Relaxed structures from a DFT study of an O vacancy holding one H in amorphous InGaZnO4

They can include metastable forms and reference structures, such as a clean host or a free molecule. Learned potentials proposed many of the starting structures, and made any amorphous part.

A periodic cell (Ga24HIn24O95Zn24, charge +1), relaxed in HSE06:
168
Lattice="12.9591 0 0 0 12.9591 0 0 0 12.9591" pbc="T T T"
O 7.589 0.422 0.117
Zn 1.315 10.104 0.069
O 3.317 5.713 0.223
O 10.42 0.62 0.332
In 5.325 6.099 0.3
In 10.269 2.653 0.592
Zn 11.508 9.927 0.68
Zn 8.879 8.281 0.823
In 12.054 6.959 0.945
O 0.425 1.033 1.15
O 0.018 11.167 1.131
O 7.741 6.781 1.198
Zn 11.875 12.727 1.164
O 9.64 4.49 1.259
O 2.749 9.689 1.286
O 6.608 2.551 1.466
In 2.509 4.311 1.542
In 4.347 11.014 1.513
O 10.583 8.415 1.585
O 6.039 9.564 1.72
O 8.919 11.401 1.712
O 3.333 12.79 1.674
Ga 7.126 0.85 1.847
Zn 1.464 12.39 1.946
O 3.884 2.842 1.997
O 5.504 5.302 2.179
O 0.809 7.121 2.246
Ga 7.321 10.809 2.308
O 6.166 12.297 2.345
O 0.628 4.037 2.403
O 10.971 2.519 2.621
Ga 5.512 3.475 2.604
Ga 3.533 1.256 2.827
O 11.48 6.028 2.945
In 1.862 8.755 2.908
In 12.931 2.119 3.045
Ga 7.719 6.339 2.985
O 8.468 0.942 3.107
O 3.95 7.725 3.206
Zn 9.812 12.447 3.215
O 11.708 12.474 3.196
In 10.214 4.337 3.294
Ga 0.388 5.652 3.259
O 1.822 1.187 3.507
O 2.867 5.186 3.527
O 1.417 10.994 3.493
Zn 10.65 7.854 3.628
O 8.199 4.698 3.684
Ga 4.638 5.855 3.825
O 4.342 10.797 3.801
In 5.529 9.022 3.888
O 4.997 1.342 4
O 6.292 6.974 4.027
H 3.414 7.656 4.015
O 12.034 9.307 4.005
O 7.334 10.111 3.973
Ga 12.553 11.084 3.988
O 8.774 7.447 4.116
Zn 5.421 12.41 4.285
O 5.391 4.072 4.401
Ga 2.744 11.053 4.779
In 8.123 1.126 5.067
O 0.512 5.512 5.078
O 12.888 1.791 5.151
O 9.527 12.043 5.193
Zn 7.184 4.464 5.277
Ga 1.695 1.227 5.441
O 10.834 4.082 5.369
O 3.045 12.768 5.389
Ga 7.448 7.653 5.536
Zn 8.217 10.656 5.54
In 2.404 4.778 5.587
O 11.209 7.212 5.649
O 4.053 6.232 5.678
O 6.827 12.53 5.681
O 0.048 11.037 5.831
In 4.849 2.512 5.88
O 2.747 2.738 5.857
Ga 11.833 5.486 5.936
O 7.054 2.639 6.022
O 5.929 8.743 5.994
In 12.708 8.887 5.95
Zn 11.429 2.372 6.23
In 2.97 8.136 6.271
O 2.978 10.266 6.435
O 7.073 6.026 6.522
O 8.598 8.914 6.505
O 9.571 1.494 6.571
Ga 9.908 12.605 6.908
Ga 10.126 7.933 6.963
O 1.111 7.954 7.155
O 1.319 0.36 7.251
Ga 5.288 6.014 7.28
O 4.763 0.989 7.421
O 11.245 9.32 7.394
Ga 0.038 11.961 7.38
In 3.346 12.191 7.406
Ga 6.318 12.768 7.444
O 4.822 4.182 7.464
Zn 8.042 2.41 7.73
O 2.095 5.12 7.683
O 12.187 5.477 7.722
O 5.271 11.359 7.836
O 11.446 12.794 7.807
O 4.256 7.506 7.915
In 5.482 9.338 8.012
O 8.692 11.698 7.963
O 12.42 2.48 8.184
O 9.58 6.798 8.245
Zn 8.025 5.691 8.425
Zn 8.677 9.802 8.43
O 7.137 0.922 8.623
Ga 3.358 4.198 8.617
In 0.837 6.547 8.646
Zn 1.341 1.737 8.652
O 8.324 3.843 8.891
Ga 12.155 4.111 8.904
O 0.174 11.036 9.019
O 6.192 6.121 9.113
O 2.97 2.523 9.233
O 7.119 9.067 9.224
Zn 11.893 9.534 9.204
Zn 11.601 1.045 9.365
O 2.776 12.384 9.364
In 4.854 1.516 9.528
Zn 8.53 12.949 9.611
O 12.296 7.674 9.819
O 4.219 9.421 9.755
O 9.827 1.446 9.853
O 9.979 9.283 9.925
O 10.789 4.442 10.114
In 4.041 7.389 10.078
Ga 9.368 3.193 10.248
O 0.435 4.696 10.163
O 3.857 5.169 10.156
In 10.325 7.018 10.196
Ga 1.17 12.035 10.207
Zn 5.901 4.636 10.355
O 2.01 7.076 10.385
Zn 7.046 7.592 10.438
O 0.37 0.788 10.451
O 5.182 12.805 10.605
O 5.881 2.771 10.72
In 3.932 11.172 10.744
O 8.48 6.419 10.851
O 8.295 11.791 11.159
Ga 9.139 10.121 11.307
Zn 0.501 7.646 11.426
In 2.187 5.099 11.509
O 1.964 11.164 11.582
Ga 12.034 4.838 11.65
O 5.438 7.591 11.763
Zn 6.447 12.371 11.898
O 8.792 3.228 11.986
O 10.794 6.217 12.222
In 0.634 1.95 12.279
O 11.895 3.123 12.301
O 6.574 4.846 12.26
O 8.005 9.085 12.302
Zn 6.803 2.831 12.426
O 10.37 10.894 12.429
O 0.384 5.873 12.526
O 5.167 10.923 12.496
O 2.068 3.318 12.569
In 8.63 5.373 12.664
Zn 6.074 9.219 12.672
O 12.87 8.716 12.831
Ga 9.171 12.302 12.947

A periodic cell (Ga24HIn24O95Zn24, charge +1), relaxed in r2SCAN:
168
Lattice="12.9591 0 0 0 12.9591 0 0 0 12.9591" pbc="T T T"
O 7.552 0.432 0.157
O 3.349 5.775 0.239
Zn 1.133 10.1 0.169
O 10.397 0.585 0.261
In 5.388 6.108 0.332
Zn 11.276 9.754 0.537
In 10.246 2.624 0.6
Zn 8.794 8.235 0.774
In 12.042 6.853 0.928
Zn 11.86 12.681 1.05
O 0.421 0.94 1.071
O 7.642 6.77 1.168
O 9.618 4.484 1.258
O 12.633 10.921 1.317
O 6.62 2.601 1.512
O 10.497 8.273 1.542
O 2.588 9.81 1.527
O 3.498 0.036 1.628
In 2.49 4.416 1.605
In 4.414 11.143 1.598
O 8.936 11.379 1.72
O 6.01 9.576 1.756
Ga 7.085 0.876 1.899
O 3.963 3.022 2.066
O 0.897 6.757 2.123
Zn 1.643 12.778 2.065
H 2.143 10.388 2.219
O 5.52 5.464 2.291
O 0.62 3.872 2.417
Ga 7.344 10.79 2.37
O 6.194 12.291 2.442
O 10.897 2.505 2.645
Ga 5.61 3.628 2.675
Ga 3.651 1.427 2.861
O 11.415 5.985 2.937
Ga 7.555 6.335 2.975
O 8.477 0.984 3.098
In 12.831 1.988 3.084
O 11.742 12.647 3.126
Zn 9.849 12.532 3.181
In 10.092 4.322 3.315
Ga 0.242 5.447 3.258
In 1.773 8.255 3.267
Ga 12.519 10.963 3.26
O 1.418 11.263 3.295
O 1.901 1.297 3.506
O 8.049 4.653 3.626
O 2.853 5.269 3.609
Zn 10.555 7.858 3.607
O 4.196 10.857 3.786
Ga 4.564 5.999 4.005
O 3.732 7.882 4.015
In 5.426 9.126 3.985
O 11.731 9.483 3.964
O 7.333 10.042 4.016
O 5.062 1.377 4.074
O 6.224 7.077 4.087
O 8.726 7.355 4.119
Zn 5.221 12.42 4.412
O 5.388 4.138 4.481
Ga 2.441 11.048 4.865
In 8.094 1.081 5.073
O 0.435 5.358 5.07
O 9.474 12.11 5.146
O 12.904 1.761 5.182
Zn 7.198 4.476 5.328
O 10.744 4.078 5.4
O 3.052 12.737 5.396
Ga 1.723 1.22 5.475
In 2.348 4.745 5.641
O 11.254 7.227 5.557
Ga 7.437 7.677 5.556
Zn 8.18 10.715 5.552
In 12.871 8.925 5.704
O 6.773 12.469 5.699
O 0.58 10.974 5.799
In 4.88 2.555 5.946
O 2.765 2.721 5.918
Ga 11.771 5.484 5.948
O 4.1 6.056 5.903
O 7.083 2.635 6.048
O 5.912 8.751 6.108
Zn 11.428 2.367 6.236
In 3.312 8.059 6.235
O 3.197 10.163 6.351
O 8.642 8.954 6.482
O 9.587 1.488 6.588
O 7.114 6.027 6.556
O 1.318 7.823 6.848
Ga 10.23 8.016 6.883
Ga 9.954 12.597 6.868
O 1.377 0.348 7.28
O 11.444 9.347 7.255
Ga 0.148 11.866 7.322
O 4.76 0.961 7.43
Ga 5.374 5.925 7.426
In 3.37 12.134 7.422
Ga 6.326 12.76 7.471
O 4.914 4.076 7.642
Zn 8.099 2.401 7.732
O 2.071 5.027 7.748
O 12.227 5.508 7.723
O 11.544 12.739 7.682
O 8.732 11.701 7.946
O 4.363 7.466 8.038
O 5.291 11.377 7.986
O 12.444 2.466 8.125
In 5.503 9.351 8.134
O 9.653 6.854 8.159
Zn 8.131 5.706 8.423
Zn 8.678 9.784 8.371
In 0.914 6.648 8.507
O 7.142 0.931 8.646
Zn 1.368 1.718 8.666
Ga 3.366 4.159 8.69
O 8.374 3.846 8.882
Ga 12.258 4.103 8.874
O 0.169 11.011 9.026
Zn 11.88 9.544 9.137
O 6.305 6.084 9.167
Zn 11.638 1.002 9.26
O 2.978 2.484 9.317
O 7.174 9.124 9.328
O 2.73 12.257 9.384
In 4.913 1.536 9.523
Zn 8.55 12.946 9.602
O 12.347 7.683 9.737
O 9.875 1.417 9.794
O 9.995 9.286 9.854
O 4.2 9.421 9.854
O 10.841 4.44 10.063
In 10.389 6.979 10.132
Ga 9.43 3.17 10.221
O 0.501 4.489 10.219
O 3.912 5.151 10.206
In 4.047 7.374 10.162
Ga 1.12 12 10.247
O 1.997 7.046 10.338
O 0.367 0.781 10.424
Zn 5.976 4.599 10.367
Zn 7.081 7.594 10.484
O 5.08 12.855 10.696
O 5.963 2.747 10.751
O 8.53 6.411 10.802
In 3.869 11.181 10.827
O 8.211 11.805 11.143
Ga 9.043 10.113 11.193
Zn 0.498 7.622 11.385
In 2.215 5.068 11.524
Ga 12.063 4.77 11.614
O 1.848 11.18 11.718
O 5.471 7.603 11.788
Zn 6.396 12.431 11.918
O 8.828 3.205 11.956
In 0.678 1.978 12.233
O 10.809 6.16 12.189
O 7.959 9.065 12.25
O 11.893 3.087 12.334
O 6.609 4.824 12.281
O 10.294 10.871 12.33
Zn 6.836 2.808 12.469
O 0.395 5.853 12.461
In 8.666 5.361 12.627
O 5.119 10.94 12.558
O 2.113 3.321 12.655
Zn 6.046 9.247 12.705
O 12.816 8.652 12.809
Ga 9.118 12.274 12.938

A periodic cell (Ga24HIn24O95Zn24, charge +1), relaxed in HSE06:
168
Lattice="12.9591 0 0 0 12.9591 0 0 0 12.9591" pbc="T T T"
O 7.534 0.433 0.159
O 3.355 5.75 0.228
Zn 1.147 10.099 0.172
O 10.383 0.592 0.278
In 5.383 6.096 0.321
Zn 11.297 9.759 0.522
In 10.267 2.627 0.582
Zn 8.798 8.227 0.768
In 12.059 6.87 0.918
O 0.419 0.946 1.081
Zn 11.853 12.695 1.075
O 9.606 4.457 1.247
O 7.659 6.759 1.173
O 12.645 10.927 1.313
O 6.607 2.601 1.519
O 10.513 8.273 1.521
O 2.59 9.827 1.538
O 3.486 0.024 1.644
In 2.506 4.408 1.595
In 4.404 11.142 1.604
O 8.903 11.392 1.725
O 5.992 9.591 1.762
Ga 7.09 0.883 1.901
O 3.954 3.009 2.06
O 0.889 6.795 2.135
Zn 1.633 12.774 2.087
H 2.142 10.386 2.233
O 5.506 5.467 2.275
O 0.648 3.888 2.41
Ga 7.315 10.805 2.373
O 6.18 12.309 2.439
O 10.934 2.523 2.618
Ga 5.59 3.636 2.661
Ga 3.647 1.42 2.864
O 11.424 5.975 2.914
Ga 7.573 6.354 2.979
O 8.464 0.987 3.12
In 12.854 2.022 3.085
O 11.72 12.615 3.126
Ga 0.254 5.462 3.243
Ga 12.515 10.947 3.249
Zn 9.828 12.518 3.195
In 10.109 4.319 3.294
In 1.772 8.255 3.308
O 1.406 11.255 3.314
O 1.9 1.3 3.509
O 8.09 4.691 3.637
O 2.867 5.269 3.6
Zn 10.566 7.857 3.601
O 4.196 10.857 3.791
Ga 4.567 6.009 3.999
O 3.737 7.885 4.029
In 5.417 9.132 4.005
O 11.74 9.477 3.978
O 7.302 10.068 4.02
O 5.033 1.373 4.091
O 6.225 7.08 4.076
O 8.72 7.399 4.109
Zn 5.232 12.418 4.407
O 5.392 4.136 4.466
Ga 2.436 11.039 4.876
In 8.084 1.071 5.087
O 0.455 5.362 5.051
O 12.913 1.762 5.17
O 9.464 12.095 5.159
Zn 7.197 4.467 5.307
O 10.776 4.072 5.372
O 3.031 12.727 5.413
Ga 1.727 1.223 5.479
Zn 8.207 10.677 5.545
In 2.361 4.749 5.628
O 11.253 7.209 5.556
Ga 7.438 7.677 5.552
In 12.876 8.93 5.717
O 6.767 12.489 5.71
O 0.594 10.959 5.838
In 4.878 2.557 5.944
O 2.772 2.731 5.901
Ga 11.793 5.476 5.93
O 4.098 6.064 5.898
O 7.075 2.63 6.042
O 5.935 8.755 6.108
Zn 11.431 2.359 6.227
In 3.292 8.05 6.246
O 3.204 10.148 6.348
O 7.115 6.026 6.542
O 8.658 8.933 6.491
O 9.58 1.476 6.576
O 1.312 7.825 6.869
Ga 10.241 7.989 6.888
Ga 9.952 12.593 6.87
O 1.378 0.358 7.288
O 11.449 9.317 7.261
Ga 0.152 11.879 7.333
O 4.748 0.972 7.447
Ga 5.381 5.931 7.418
In 3.365 12.126 7.42
Ga 6.299 12.773 7.469
O 4.907 4.091 7.626
Zn 8.085 2.387 7.732
O 2.077 5.035 7.731
O 12.233 5.497 7.707
O 11.551 12.76 7.656
O 4.377 7.471 8.033
O 5.279 11.373 7.96
O 8.772 11.684 7.966
O 12.445 2.475 8.139
In 5.503 9.356 8.126
O 9.655 6.855 8.185
Zn 8.139 5.685 8.393
Zn 8.684 9.768 8.381
In 0.906 6.633 8.508
O 7.145 0.911 8.641
Zn 1.367 1.724 8.675
Ga 3.366 4.169 8.676
O 8.405 3.834 8.865
Ga 12.25 4.112 8.875
O 0.135 11.037 9.042
Zn 11.876 9.537 9.138
O 6.325 6.068 9.155
Zn 11.642 1 9.255
O 2.981 2.499 9.309
O 7.162 9.111 9.312
O 2.722 12.225 9.371
In 4.888 1.529 9.54
Zn 8.56 12.934 9.597
O 12.335 7.672 9.736
O 9.882 1.409 9.804
O 9.989 9.286 9.882
O 4.213 9.422 9.852
O 10.847 4.426 10.07
Ga 9.439 3.161 10.217
O 0.498 4.538 10.203
O 3.901 5.166 10.193
In 10.379 6.993 10.152
In 4.033 7.388 10.151
Ga 1.12 12 10.249
O 1.999 7.053 10.321
O 0.381 0.783 10.444
Zn 5.957 4.6 10.369
Zn 7.069 7.579 10.468
O 5.943 2.743 10.744
O 5.058 12.848 10.696
In 3.86 11.172 10.825
O 8.54 6.446 10.858
Ga 9.039 10.121 11.215
O 8.208 11.808 11.154
Zn 0.491 7.605 11.373
In 2.216 5.069 11.518
Ga 12.073 4.777 11.612
O 1.854 11.171 11.705
O 5.453 7.593 11.786
O 8.832 3.206 11.947
Zn 6.383 12.414 11.916
In 0.68 1.972 12.25
O 10.831 6.157 12.188
O 11.912 3.092 12.328
O 6.607 4.823 12.279
O 7.95 9.091 12.273
O 10.281 10.88 12.349
Zn 6.838 2.806 12.461
O 0.409 5.852 12.465
O 2.106 3.323 12.635
In 8.662 5.347 12.633
O 5.097 10.935 12.56
Zn 6.034 9.244 12.708
O 12.831 8.656 12.794
Ga 9.105 12.283 12.948
